Relaxed structures: Fm-3m TiN(100) on I41/a HfGeO4(001)

5 cells of TiN(100) on 2 of HfGeO4(001), with [031] along [110]; the film is strained by +2.4% and +2.4% in the plane and −0.7% along its normal. The learned potential PET-MAD placed the film on the substrate, for up to three pairs of terminations. DFT then relaxed up to 6 Å on each side of the interface, with the rest of the substrate held and the rest of the film rigid, and the same atoms of each slab alone.

The strained slab of Fm-3m TiN(100) alone (30 N and 30 Ti atoms), relaxed in r2SCAN+rVV10:
60
Lattice="4.8456 4.8456 0 -4.8456 4.8456 0 0 0 24" pbc="T T F"
N 0.455 2.658 6.745
N 3.363 3.627 6.745
N -3.421 4.596 6.745
N -0.514 5.565 6.745
N 2.394 6.534 6.745
Ti -0.514 0.719 6.897
Ti -1.483 3.626 6.897
Ti 1.424 4.596 6.897
Ti -2.452 6.534 6.897
Ti 0.455 7.503 6.897
N -0.514 0.719 8.851
Ti 0.455 2.658 8.891
N -1.483 3.627 8.851
Ti 3.362 3.627 8.891
Ti -3.421 4.595 8.891
N 1.424 4.596 8.851
Ti -0.514 5.566 8.891
N -2.453 6.534 8.85
Ti 2.393 6.535 8.891
N 0.455 7.503 8.851
Ti -0.514 0.72 10.94
Ti -1.484 3.627 10.94
Ti 1.424 4.596 10.94
Ti -2.453 6.535 10.94
Ti 0.455 7.504 10.94
N 0.454 2.658 10.978
N 3.362 3.627 10.978
N -3.421 4.597 10.978
N -0.514 5.565 10.978
N 2.393 6.534 10.978
N -0.515 0.722 13.035
N -1.484 3.63 13.035
N 1.423 4.599 13.035
N -2.454 6.537 13.035
N 0.454 7.506 13.035
Ti 0.456 2.657 13.06
Ti 3.363 3.626 13.06
Ti -3.421 4.595 13.06
Ti -0.513 5.564 13.06
Ti 2.394 6.534 13.06
Ti -0.515 0.72 15.126
N 0.453 2.66 15.147
Ti -1.484 3.628 15.126
N 3.361 3.63 15.147
N -3.423 4.599 15.147
Ti 1.423 4.597 15.126
N -0.516 5.568 15.147
Ti -2.453 6.535 15.126
N 2.392 6.537 15.147
Ti 0.454 7.504 15.126
Ti 0.454 2.66 17.105
Ti 3.361 3.629 17.105
Ti -3.423 4.598 17.105
Ti -0.516 5.567 17.105
Ti 2.392 6.537 17.105
N -0.514 0.723 17.263
N -1.483 3.631 17.263
N 1.424 4.6 17.263
N -2.452 6.538 17.263
N 0.455 7.507 17.263
